Relaxed structures from a DFT study of interstitial H in amorphous In-Ga-Zn oxide (In:Ga:Zn = 3:1:1)

They can include metastable forms and reference structures, such as a clean host or a free molecule. Learned potentials proposed many of the starting structures, and made any amorphous part.

A periodic cell (Ga14HIn42O98Zn14, charge -1), relaxed in r2SCAN:
169
Lattice="13.0419 0 0 0 13.0419 0 0 0 13.0419" pbc="T T T"
In 4.798 0.637 0.016
In 7.977 12.536 0.143
O 3.033 4.246 0.195
O 1.651 6.931 0.293
In 6.904 9.649 0.394
O 10.002 12.175 0.393
O 11.368 1.451 0.821
In 5.05 4.44 0.802
O 5.06 6.546 0.802
O 9.123 9.471 0.768
O 7.549 4.391 0.904
In 3.368 8.159 0.906
O 11.287 4.493 0.981
In 12.86 6.028 0.954
O 6.212 11.618 1.007
O 5.659 2.435 1.135
O 1.423 2.267 1.283
Ga 9.449 4.821 1.331
In 1.386 10.983 1.299
In 12.519 2.916 1.726
O 3.906 0.48 1.844
O 8.114 0.97 1.772
In 6.946 6.835 1.918
Ga 7.448 2.759 1.953
O 9.119 6.524 2.049
In 10.23 10.687 2.034
Zn 2.343 3.927 2.102
O 3.306 10.179 2.058
O 12.559 10.488 2.282
O 6.633 8.84 2.371
Zn 2.099 0.947 2.527
O 9.287 3.335 2.52
O 0.604 4.64 2.491
In 4.75 11.678 2.48
In 10.097 1.21 2.57
O 4.088 4.201 2.763
O 12.16 6.885 2.803
O 3.373 7.394 2.804
O 1.477 12.285 2.919
In 4.734 2.018 3.215
H 1.295 8.636 3.199
O 8.347 11.332 3.346
O 10.86 12.404 3.254
Zn 9.998 7.403 3.496
Zn 7.474 0.119 3.574
O 11.681 2.321 3.58
O 6.644 2.699 3.644
O 6.324 5.828 3.627
In 12.592 8.822 3.59
O 10.523 9.235 3.559
O 5.597 0.076 3.846
Ga 13.01 5.66 3.926
In 3.398 9.159 3.899
In 12.786 12.005 3.916
O 2.841 1.912 4.032
In 4.228 5.95 4.034
In 7.131 9.803 4.168
O 5.055 10.489 4.279
Zn 10.344 3.694 4.384
O 9.011 0.821 4.599
O 11.553 5.136 4.872
In 6.678 4.24 5.033
O 1.476 5.773 5.04
In 9.762 11.858 5.119
O 2.013 9.779 5.328
Zn 12.4 1.944 5.396
O 8.704 3.948 5.388
O 9.557 7.299 5.437
O 3.702 7.567 5.401
O 12.748 7.911 5.522
Zn 5.014 12.09 5.482
O 0.418 0.252 5.591
O 4.702 4.607 5.601
O 6.717 8.401 5.671
O 11.757 11.268 5.666
In 2.338 1.342 6.003
O 0.912 2.878 6.01
O 8.43 10.479 5.956
In 1.704 7.763 6.066
O 3.239 12.527 6.127
Zn 8.724 5.728 6.169
O 10.913 2.596 6.386
Ga 1.168 4.594 6.433
In 11.364 6.686 6.404
In 8.957 1.831 6.483
Zn 5.006 8.523 6.453
Zn 8.484 8.617 6.512
Ga 2.652 10.891 6.648
O 6.289 12.803 6.686
O 4.112 2.154 6.869
Ga 12.854 12.088 6.924
O 6.975 2.505 6.957
O 7.042 5.547 7.085
Ga 4.167 3.993 7.225
O 4.277 10.227 7.224
O 9.34 12.861 7.23
Zn 7.709 11.681 7.32
Ga 5.642 1.281 7.414
O 12.777 5.261 7.435
O 10.044 5.477 7.601
O 1.099 10.963 7.635
O 2.47 4.494 7.715
O 1.69 7.452 8.097
In 11.222 3.742 8.151
O 4.654 7.721 8.268
O 12.186 13.008 8.34
O 8.375 8.076 8.372
In 7.378 3.96 8.465
O 11.432 7.807 8.485
O 9.284 2.808 8.632
In 6.559 6.949 8.611
O 1.839 1.284 8.669
O 5.225 4.209 8.71
O 6.923 10.898 8.918
Zn 1.623 3.22 8.988
In 13.015 6.522 9.082
O 5.295 0.991 9.222
In 4.971 9.891 9.178
In 10.294 12.585 9.161
O 12.713 2.828 9.308
O 10.003 10.539 9.309
In 9.702 6.601 9.371
Ga 3.04 7.596 9.379
Zn 1.295 10.329 9.474
In 3.338 0.269 9.748
Ga 0.034 1.001 9.668
Ga 11.166 9.208 9.722
O 7.845 5.654 9.857
O 11.361 5.336 9.972
O 2.989 9.386 9.956
O 8.555 0.276 10.105
In 8.18 9.588 10.092
O 6.33 8.432 10.226
O 1.637 12.083 10.201
Ga 8.773 2.063 10.299
In 6.555 12.502 10.316
O 7.114 2.957 10.376
O 12.799 9.551 10.419
O 4.572 11.617 10.429
In 4.856 3.254 10.521
O 2.654 3.853 10.531
O 1.169 6.972 10.626
O 11.441 0.342 10.811
O 3.814 6.684 10.797
O 9.835 8.27 10.787
O 0.819 1.251 11.419
O 3.79 1.639 11.503
O 9.566 3.08 11.594
In 7.82 4.522 11.748
O 7.543 10.866 11.707
In 11.278 4.303 11.788
O 5.69 4.782 11.8
In 2.279 5.592 11.76
In 5.575 7.174 11.827
Zn 3.556 10.457 11.836
Ga 1.34 12.586 11.922
In 0.457 8.39 12.036
O 6.599 0.581 12.072
In 1.907 2.742 12.252
O 0.309 4.417 12.364
O 9.54 5.592 12.476
Ga 11.463 0.03 12.656
O 4.803 9.096 12.671
O 1.915 9.579 12.848
O 2.9 12.14 12.81
O 11.824 7.51 12.901
O 7.417 7.557 12.866
In 9.661 7.691 12.912
O 13.011 12.034 12.978

A periodic cell (Ga14HIn42O98Zn14, charge -1), relaxed in HSE06:
169
Lattice="13.0419 0 0 0 13.0419 0 0 0 13.0419" pbc="T T T"
O 3.031 4.25 0.166
In 7.973 12.517 0.156
O 1.652 6.937 0.297
In 6.953 9.629 0.414
O 9.991 12.167 0.412
O 11.362 1.437 0.842
In 5.033 4.461 0.8
O 5.083 6.546 0.809
O 9.165 9.456 0.772
O 7.576 4.362 0.879
In 3.343 8.185 0.915
O 11.283 4.49 0.972
In 12.858 6.03 0.952
O 5.647 2.464 1.118
O 6.299 11.549 1.071
O 1.4 2.287 1.254
Ga 9.448 4.817 1.331
In 1.357 10.986 1.312
In 12.5 2.915 1.73
O 3.936 0.474 1.811
O 8.119 0.974 1.771
Ga 7.459 2.757 1.938
In 6.953 6.836 1.919
Zn 2.334 3.931 2.08
O 9.105 6.5 2.069
O 3.281 10.208 2.076
In 10.229 10.678 2.058
O 12.561 10.486 2.321
O 6.7 8.824 2.388
In 4.768 11.669 2.441
Zn 2.118 0.949 2.458
O 9.291 3.333 2.526
O 0.59 4.634 2.48
In 10.094 1.206 2.58
O 4.075 4.226 2.748
O 12.183 6.883 2.799
O 3.421 7.426 2.8
O 1.417 12.331 2.883
In 4.75 2.013 3.18
H 1.296 8.626 3.218
O 10.846 12.403 3.261
O 8.363 11.318 3.381
Zn 9.979 7.398 3.508
Zn 7.488 0.102 3.569
O 11.673 2.318 3.58
O 6.635 2.714 3.615
O 6.326 5.829 3.62
In 12.591 8.807 3.602
O 10.535 9.215 3.555
O 5.602 0.076 3.801
Ga 13.006 5.649 3.918
In 3.402 9.17 3.904
In 12.767 12.022 3.919
O 2.862 1.914 3.969
In 4.246 5.958 4.023
In 7.131 9.805 4.177
O 5.062 10.488 4.246
Zn 10.325 3.695 4.386
O 9.012 0.814 4.62
O 11.547 5.138 4.861
In 6.684 4.245 4.999
O 1.456 5.767 5.043
In 9.76 11.864 5.137
O 2.033 9.748 5.346
Zn 12.394 1.962 5.406
O 8.681 3.953 5.396
O 3.701 7.552 5.39
Zn 5.008 12.103 5.435
O 9.558 7.285 5.456
O 12.752 7.906 5.536
O 0.412 0.26 5.592
O 4.726 4.6 5.588
O 6.719 8.43 5.682
O 11.754 11.3 5.67
In 2.352 1.331 5.91
O 0.939 2.871 5.965
O 8.45 10.484 5.971
In 1.708 7.743 6.063
O 3.219 12.508 6.054
Zn 8.719 5.718 6.207
O 10.899 2.603 6.4
Ga 1.163 4.581 6.429
In 11.371 6.673 6.394
In 8.955 1.822 6.503
Zn 4.996 8.515 6.456
Zn 8.492 8.622 6.517
Ga 2.656 10.889 6.645
O 6.293 12.79 6.637
O 4.112 2.113 6.83
Ga 12.857 12.106 6.932
O 6.982 2.475 6.987
O 7.039 5.548 7.126
Ga 4.169 3.949 7.188
O 4.267 10.223 7.242
Zn 7.701 11.683 7.322
O 9.336 12.872 7.262
Ga 5.643 1.248 7.404
O 12.783 5.253 7.439
O 10.069 5.487 7.607
O 1.11 10.985 7.632
O 2.479 4.452 7.685
O 1.715 7.41 8.091
In 11.208 3.745 8.161
O 4.686 7.719 8.276
O 8.384 8.081 8.386
O 12.182 12.992 8.366
In 7.347 3.947 8.474
O 11.44 7.808 8.496
O 9.27 2.829 8.639
In 6.586 6.964 8.631
O 1.835 1.271 8.731
O 5.2 4.148 8.693
O 6.925 10.896 8.932
Zn 1.627 3.205 8.975
In 13.016 6.525 9.074
O 5.295 0.894 9.187
In 4.971 9.898 9.186
In 10.287 12.585 9.188
O 12.703 2.826 9.286
O 10.005 10.544 9.34
In 9.709 6.604 9.368
Ga 3.068 7.594 9.361
Zn 1.298 10.332 9.473
Ga 0.028 1.012 9.673
Ga 11.165 9.207 9.727
In 3.347 0.264 9.769
O 7.856 5.653 9.857
O 2.996 9.373 9.941
O 11.359 5.346 9.973
O 8.55 0.293 10.124
In 8.182 9.592 10.102
O 6.331 8.437 10.237
O 1.681 12.058 10.232
Ga 8.757 2.082 10.299
In 6.556 12.489 10.326
O 7.094 2.968 10.391
O 12.797 9.549 10.421
O 4.582 11.597 10.449
In 4.807 3.346 10.543
O 2.621 3.889 10.53
O 1.14 6.973 10.632
O 11.434 0.337 10.829
O 3.813 6.686 10.798
O 9.834 8.267 10.784
O 0.816 1.249 11.425
O 3.792 1.689 11.47
O 9.565 3.109 11.577
In 7.822 4.532 11.742
O 7.561 10.849 11.719
In 11.26 4.338 11.789
O 5.695 4.81 11.807
In 2.267 5.62 11.759
In 5.561 7.208 11.846
Zn 3.553 10.475 11.851
Ga 1.331 12.587 11.928
In 0.452 8.393 12.033
O 6.573 0.526 12.1
In 1.857 2.779 12.229
O 0.29 4.437 12.355
O 9.537 5.609 12.481
Ga 11.45 0.021 12.671
O 4.785 9.094 12.7
O 2.893 12.163 12.813
O 11.834 7.509 12.902
O 7.418 7.57 12.869
In 9.676 7.694 12.898
O 1.889 9.584 12.87
In 4.774 0.718 13.029
O 13.003 12.031 12.98

A periodic cell (Ga14HIn42O98Zn14, charge -1), relaxed in r2SCAN:
169
Lattice="13.0419 0 0 0 13.0419 0 0 0 13.0419" pbc="T T T"
In 4.735 0.708 0.024
O 3.007 4.307 0.179
In 7.935 12.542 0.188
O 1.591 6.987 0.342
O 9.994 12.189 0.302
In 6.876 9.648 0.42
O 9.098 9.449 0.74
In 5.023 4.457 0.831
O 11.34 1.492 0.864
O 4.978 6.572 0.865
In 3.308 8.18 0.915
O 7.489 4.431 0.972
O 11.268 4.529 1.043
In 12.848 6.04 0.995
O 6.193 11.594 1.04
In 1.322 11.022 1.143
O 5.629 2.449 1.165
O 1.386 2.308 1.264
O 12.57 9.792 1.286
Ga 9.421 4.832 1.403
In 10.523 10.609 1.686
O 8.12 0.968 1.798
In 12.493 2.951 1.791
O 3.831 0.502 1.851
In 6.934 6.825 1.931
Ga 7.439 2.759 1.991
Zn 2.28 3.97 2.057
O 9.123 6.551 2.122
O 3.202 10.216 2.155
O 6.544 8.823 2.402
O 9.271 3.323 2.531
O 0.574 4.694 2.547
In 4.709 11.716 2.464
Zn 2.022 0.951 2.568
In 10.126 1.127 2.611
O 1.068 12.401 2.632
O 4.015 4.17 2.769
O 12.356 7.08 2.785
O 3.123 7.403 2.854
O 10.997 12.228 3.123
In 4.676 2.033 3.266
In 12.647 9.051 3.434
O 8.248 11.379 3.359
Zn 10.006 7.552 3.491
O 10.549 9.384 3.457
Zn 7.447 0.15 3.613
O 11.655 2.304 3.614
O 6.238 5.827 3.597
O 6.616 2.7 3.675
O 5.56 0.111 3.823
In 3.669 9.099 3.885
Ga 0.05 5.85 3.983
In 4.136 5.901 4.01
O 2.788 1.827 4.091
In 12.848 11.812 4.123
In 7.147 9.813 4.163
O 5.102 10.537 4.277
Zn 10.398 3.742 4.393
O 9.1 0.745 4.578
O 11.599 5.222 4.827
H 1.312 9.949 4.927
In 9.767 11.69 4.907
In 6.702 4.284 5.023
O 1.641 5.656 5.031
O 8.733 4.032 5.342
O 12.958 7.732 5.343
Zn 12.403 1.887 5.393
O 9.63 7.391 5.439
O 3.804 7.569 5.4
O 2.158 9.679 5.368
Zn 5.001 12.152 5.455
O 4.746 4.681 5.613
O 6.747 8.385 5.646
O 0.412 0.196 5.666
O 11.61 11.336 5.881
O 0.883 2.828 6.035
O 8.446 10.466 5.957
O 3.184 12.45 6.009
In 2.368 1.332 6.138
Zn 8.761 5.795 6.144
In 1.842 7.546 6.116
O 10.927 2.634 6.374
Ga 1.175 4.527 6.44
In 11.44 6.751 6.388
In 9.015 1.797 6.46
Zn 5.093 8.481 6.523
Zn 8.49 8.631 6.544
O 6.324 12.796 6.624
O 4.293 2.159 6.665
Ga 2.678 10.913 6.783
O 7.081 2.511 6.958
Ga 12.804 12.124 7.048
O 7.103 5.56 7.111
Ga 4.217 3.957 7.185
O 4.285 10.194 7.242
Zn 7.73 11.684 7.3
O 9.274 12.921 7.327
Ga 5.742 1.287 7.384
O 12.83 5.314 7.435
O 10.091 5.547 7.565
O 1.059 10.899 7.628
O 2.52 4.443 7.676
In 11.223 3.808 8.124
O 1.721 7.431 8.141
O 4.674 7.697 8.297
O 2.163 1.329 8.382
O 8.363 8.091 8.392
In 7.427 3.952 8.481
O 11.477 7.852 8.493
O 12.172 12.998 8.506
O 9.344 2.84 8.695
O 5.255 4.188 8.69
In 6.573 6.92 8.666
O 6.943 10.907 8.921
Zn 1.71 3.137 8.961
O 5.373 0.967 9.174
O 12.769 2.88 9.202
In 13.025 6.533 9.15
In 5.012 9.898 9.205
In 10.195 12.599 9.18
In 9.712 6.632 9.348
Ga 3.048 7.623 9.428
O 9.997 10.557 9.365
Zn 1.281 10.309 9.533
In 3.408 0.293 9.688
Ga 12.736 1.161 9.818
Ga 11.178 9.232 9.755
O 7.877 5.654 9.881
O 3.025 9.417 9.922
O 11.345 5.336 9.962
In 8.176 9.6 10.123
O 1.751 12.081 10.125
O 8.534 0.308 10.211
O 6.33 8.427 10.266
In 6.566 12.523 10.343
Ga 8.808 2.097 10.358
O 7.118 2.976 10.404
O 4.604 11.626 10.441
In 4.824 3.34 10.53
O 2.614 3.912 10.524
O 12.766 9.638 10.515
O 1.107 7.12 10.704
O 3.788 6.688 10.832
O 9.826 8.274 10.786
O 11.239 0.605 10.851
O 0.867 1.307 11.263
O 3.775 1.69 11.463
O 9.559 3.128 11.663
O 7.525 10.871 11.734
In 7.793 4.522 11.788
O 5.676 4.828 11.828
In 2.183 5.669 11.772
Zn 3.573 10.486 11.813
Ga 1.359 12.639 11.801
In 11.226 4.434 11.852
In 5.533 7.189 11.876
O 6.545 0.579 12.121
In 1.867 2.803 12.241
In 0.287 8.54 12.268
O 0.281 4.439 12.362
O 9.47 5.588 12.548
Ga 11.424 0.137 12.66
O 4.798 9.114 12.716
O 11.733 7.284 12.752
O 2.005 9.595 12.768
O 12.969 12.142 12.798
O 2.86 12.195 12.785
O 7.376 7.537 12.909
In 9.625 7.669 12.901

A periodic cell (Ga14HIn42O98Zn14, charge -1), relaxed in HSE06:
169
Lattice="13.0419 0 0 0 13.0419 0 0 0 13.0419" pbc="T T T"
O 3.014 4.281 0.149
In 7.931 12.526 0.208
O 1.631 6.967 0.318
O 9.982 12.179 0.32
In 6.919 9.627 0.436
O 9.136 9.437 0.731
In 5.012 4.47 0.829
O 11.326 1.474 0.887
O 4.999 6.566 0.857
In 3.301 8.195 0.915
O 7.51 4.412 0.951
O 11.277 4.542 1.046
In 12.886 6.033 0.99
In 1.285 11.027 1.139
O 6.264 11.533 1.092
O 1.364 2.295 1.232
O 5.62 2.475 1.15
O 12.555 9.827 1.332
Ga 9.426 4.835 1.406
In 10.543 10.597 1.691
O 3.852 0.498 1.809
O 8.128 0.972 1.802
In 12.474 2.938 1.786
In 6.935 6.822 1.917
Ga 7.451 2.76 1.978
Zn 2.287 3.931 2.038
O 9.105 6.535 2.144
O 3.188 10.234 2.152
O 6.631 8.807 2.414
In 4.715 11.708 2.419
Zn 2.031 0.928 2.525
O 9.273 3.33 2.532
O 0.574 4.639 2.528
In 10.123 1.114 2.632
O 1.04 12.404 2.624
O 4.01 4.192 2.764
O 12.604 7.102 2.775
O 3.192 7.425 2.841
O 10.981 12.214 3.136
In 4.679 2.026 3.239
O 10.538 9.345 3.443
O 8.236 11.38 3.409
Zn 9.854 7.587 3.541
In 12.628 9.049 3.47
Zn 7.447 0.149 3.622
O 11.642 2.307 3.611
O 6.602 2.705 3.647
O 6.246 5.831 3.583
O 5.55 0.108 3.773
In 3.618 9.128 3.889
Ga 0.073 5.792 3.951
In 4.166 5.923 4.003
O 2.804 1.807 4.051
In 12.839 11.803 4.128
In 7.121 9.827 4.178
O 5.081 10.533 4.243
Zn 10.377 3.752 4.386
O 9.103 0.746 4.6
O 11.579 5.261 4.772
In 9.757 11.693 4.917
In 6.703 4.283 4.98
H 1.292 9.962 4.958
O 1.602 5.67 5.051
O 8.709 4.056 5.334
Zn 12.399 1.9 5.396
O 3.76 7.581 5.389
O 12.923 7.812 5.427
O 2.139 9.69 5.38
Zn 4.985 12.17 5.407
O 9.595 7.384 5.477
O 4.774 4.701 5.608
O 0.401 0.198 5.67
O 6.729 8.423 5.664
O 11.584 11.379 5.894
O 0.906 2.83 5.989
O 8.457 10.475 5.977
O 3.178 12.448 5.986
In 2.382 1.331 6.105
In 1.807 7.555 6.12
Zn 8.742 5.783 6.194
O 10.914 2.652 6.38
Ga 1.175 4.519 6.448
In 11.433 6.741 6.36
In 9.024 1.786 6.484
Zn 5.059 8.478 6.518
O 4.324 2.146 6.609
Zn 8.474 8.65 6.566
O 6.334 12.795 6.557
Ga 2.673 10.928 6.784
O 7.105 2.492 6.984
Ga 12.791 12.14 7.056
Ga 4.229 3.929 7.155
O 7.095 5.56 7.169
O 4.258 10.189 7.269
Zn 7.713 11.693 7.301
Ga 5.756 1.266 7.359
O 12.826 5.303 7.43
O 9.25 12.943 7.384
O 10.116 5.561 7.568
O 1.057 10.923 7.628
O 2.534 4.404 7.654
In 11.211 3.813 8.135
O 1.749 7.384 8.139
O 2.235 1.324 8.346
O 4.709 7.692 8.299
O 8.373 8.098 8.416
In 7.403 3.939 8.5
O 11.476 7.852 8.516
O 12.156 12.983 8.537
O 9.341 2.861 8.712
O 5.237 4.123 8.683
In 6.601 6.937 8.691
Zn 1.717 3.1 8.942
O 6.946 10.903 8.936
O 5.398 0.873 9.128
In 13.021 6.534 9.128
O 12.764 2.862 9.169
In 5.012 9.909 9.214
In 10.177 12.593 9.211
In 9.722 6.633 9.348
Ga 3.092 7.614 9.396
O 10 10.561 9.411
Zn 1.292 10.316 9.528
In 3.436 0.287 9.676
Ga 12.688 1.171 9.835
Ga 11.18 9.229 9.769
O 7.891 5.659 9.893
O 3.032 9.396 9.916
O 11.345 5.338 9.966
In 8.177 9.601 10.138
O 1.795 12.079 10.125
O 8.531 0.325 10.246
O 6.327 8.434 10.274
Ga 8.803 2.114 10.369
O 7.114 2.988 10.423
In 6.575 12.51 10.355
In 4.777 3.415 10.549
O 2.586 3.919 10.517
O 12.777 9.625 10.512
O 4.615 11.611 10.457
O 1.074 7.078 10.704
O 3.796 6.68 10.819
O 9.83 8.267 10.79
O 11.217 0.614 10.874
O 0.874 1.307 11.231
O 3.786 1.714 11.422
O 9.566 3.159 11.657
O 7.54 10.855 11.746
In 7.798 4.534 11.788
O 5.68 4.843 11.832
In 2.195 5.669 11.754
Zn 3.568 10.497 11.832
Ga 1.356 12.64 11.784
In 11.217 4.467 11.86
In 5.526 7.213 11.886
O 6.525 0.527 12.148
In 1.821 2.818 12.223
In 0.317 8.502 12.226
O 0.269 4.44 12.358
O 9.473 5.606 12.562
Ga 11.406 0.127 12.676
O 4.79 9.109 12.739
O 11.76 7.296 12.783
O 1.981 9.589 12.786
O 2.834 12.196 12.785
O 12.961 12.152 12.774
O 7.379 7.545 12.905
In 9.648 7.673 12.891
In 4.724 0.785 13.04

A periodic cell (Ga14HIn42O98Zn14, charge -1), relaxed in r2SCAN:
169
Lattice="13.0419 0 0 0 13.0419 0 0 0 13.0419" pbc="T T T"
In 4.977 0.822 0.041
O 3.055 4.233 0.147
O 12.947 11.964 0.062
In 7.955 12.526 0.16
O 1.609 6.878 0.278
In 6.797 9.647 0.384
O 9.973 12.191 0.416
O 9.024 9.498 0.745
O 11.361 1.473 0.832
In 5.045 4.491 0.796
O 5.029 6.58 0.845
In 3.358 8.033 0.903
O 7.544 4.572 0.956
O 11.33 4.557 1.016
O 6.138 11.667 0.98
O 5.79 2.555 1.058
In 12.819 6.156 1.069
O 1.424 2.294 1.286
Ga 9.484 4.889 1.334
In 1.628 10.893 1.4
O 3.936 0.707 1.755
O 8.085 0.997 1.782
In 12.531 2.941 1.767
In 7.017 6.817 1.917
Ga 7.47 2.84 1.96
Zn 2.312 3.969 2.026
O 3.496 9.943 1.967
O 9.242 6.611 2.053
In 9.977 10.746 2.068
O 6.617 8.814 2.374
O 9.28 3.371 2.464
O 0.602 4.712 2.516
In 4.66 11.774 2.467
Zn 2.089 0.905 2.551
In 10.06 1.234 2.564
O 4.056 4.178 2.733
O 0.155 10.62 2.825
O 12.357 7.169 2.912
O 3.087 7.314 2.865
O 2.615 12.031 3.212
O 10.864 12.373 3.232
In 4.704 2.076 3.274
O 8.28 11.37 3.312
In 12.95 12.717 3.332
Zn 10.34 7.468 3.424
O 10.546 9.392 3.546
Zn 7.445 0.173 3.587
O 11.613 2.364 3.603
O 6.634 2.742 3.639
O 6.279 5.85 3.612
O 5.57 0.123 3.844
Ga 0.043 5.819 3.939
In 3.56 9.098 3.873
In 4.176 5.908 4.002
O 2.818 1.873 4.082
In 7.136 9.797 4.156
H 2.604 12.084 4.198
O 5.101 10.505 4.267
Zn 10.382 3.75 4.425
In 12.461 9.506 4.387
O 9.021 0.817 4.594
O 11.599 5.222 4.818
In 6.684 4.291 5.029
O 1.534 5.739 5.085
In 9.825 11.865 5.118
O 1.984 9.624 5.2
Zn 12.357 1.897 5.411
O 8.713 4.003 5.36
O 9.651 7.357 5.397
O 3.825 7.55 5.39
Zn 5.005 12.099 5.459
O 0.338 0.182 5.56
O 4.68 4.548 5.568
O 12.837 7.906 5.636
O 6.782 8.393 5.679
O 11.701 11.016 5.769
O 8.445 10.501 5.91
O 3.105 12.387 5.851
In 2.292 1.278 6.041
O 0.868 2.812 6.043
Zn 8.739 5.802 6.126
In 1.834 7.654 6.089
O 10.898 2.628 6.39
Ga 1.147 4.527 6.435
In 11.382 6.661 6.421
In 8.96 1.833 6.479
Zn 5.088 8.527 6.473
Zn 8.561 8.647 6.492
Ga 2.614 10.773 6.554
O 6.263 12.769 6.687
O 4.102 2.065 6.862
Ga 12.83 11.993 6.862
O 6.982 2.483 6.96
O 7.058 5.548 7.054
Ga 4.157 3.918 7.19
O 4.237 10.202 7.199
O 9.366 12.853 7.2
Zn 7.719 11.673 7.297
Ga 5.659 1.255 7.44
O 12.772 5.225 7.435
O 10.031 5.471 7.589
O 1.105 10.876 7.579
O 2.463 4.406 7.7
O 1.731 7.368 8.108
In 11.209 3.726 8.19
O 4.672 7.708 8.264
O 8.404 8.081 8.35
O 12.217 12.891 8.343
In 7.382 3.963 8.453
O 11.439 7.788 8.493
O 9.272 2.804 8.645
In 6.594 6.961 8.583
O 1.855 1.18 8.662
O 5.221 4.162 8.668
O 6.907 10.879 8.892
Zn 1.621 3.131 8.974
In 13.015 6.492 9.077
O 5.295 0.926 9.229
In 4.954 9.884 9.181
In 10.302 12.569 9.152
O 12.718 2.744 9.282
O 9.985 10.526 9.306
In 9.711 6.59 9.369
Ga 3.068 7.557 9.387
Zn 1.302 10.295 9.443
Ga 0.029 0.924 9.677
Ga 11.159 9.203 9.715
In 3.337 0.234 9.836
O 7.848 5.655 9.842
O 2.994 9.347 9.937
O 8.554 0.276 10.045
O 11.357 5.29 9.959
In 8.171 9.581 10.089
O 6.336 8.414 10.21
Ga 8.736 2.059 10.316
O 1.692 11.972 10.299
In 6.562 12.473 10.317
O 7.094 2.983 10.381
O 12.792 9.554 10.404
In 4.833 3.303 10.52
O 2.642 3.793 10.511
O 4.574 11.581 10.489
O 1.126 6.964 10.633
O 11.457 0.29 10.829
O 3.782 6.624 10.806
O 9.829 8.264 10.784
O 0.861 1.147 11.416
O 3.828 1.628 11.518
O 9.547 3.085 11.604
In 2.193 5.537 11.739
O 7.51 10.869 11.699
In 11.291 4.292 11.814
In 7.83 4.55 11.761
O 5.705 4.832 11.792
In 5.563 7.151 11.808
Zn 3.532 10.421 11.862
O 6.705 0.628 12.026
In 0.43 8.39 12.03
Ga 1.269 12.47 12.005
In 1.898 2.684 12.257
O 0.314 4.331 12.321
O 9.568 5.601 12.469
O 4.797 9.046 12.622
Ga 11.46 0.021 12.691
O 7.401 7.535 12.865
O 11.789 7.558 12.925
In 9.634 7.718 12.914
O 1.917 9.504 12.861
O 2.788 12.037 12.981
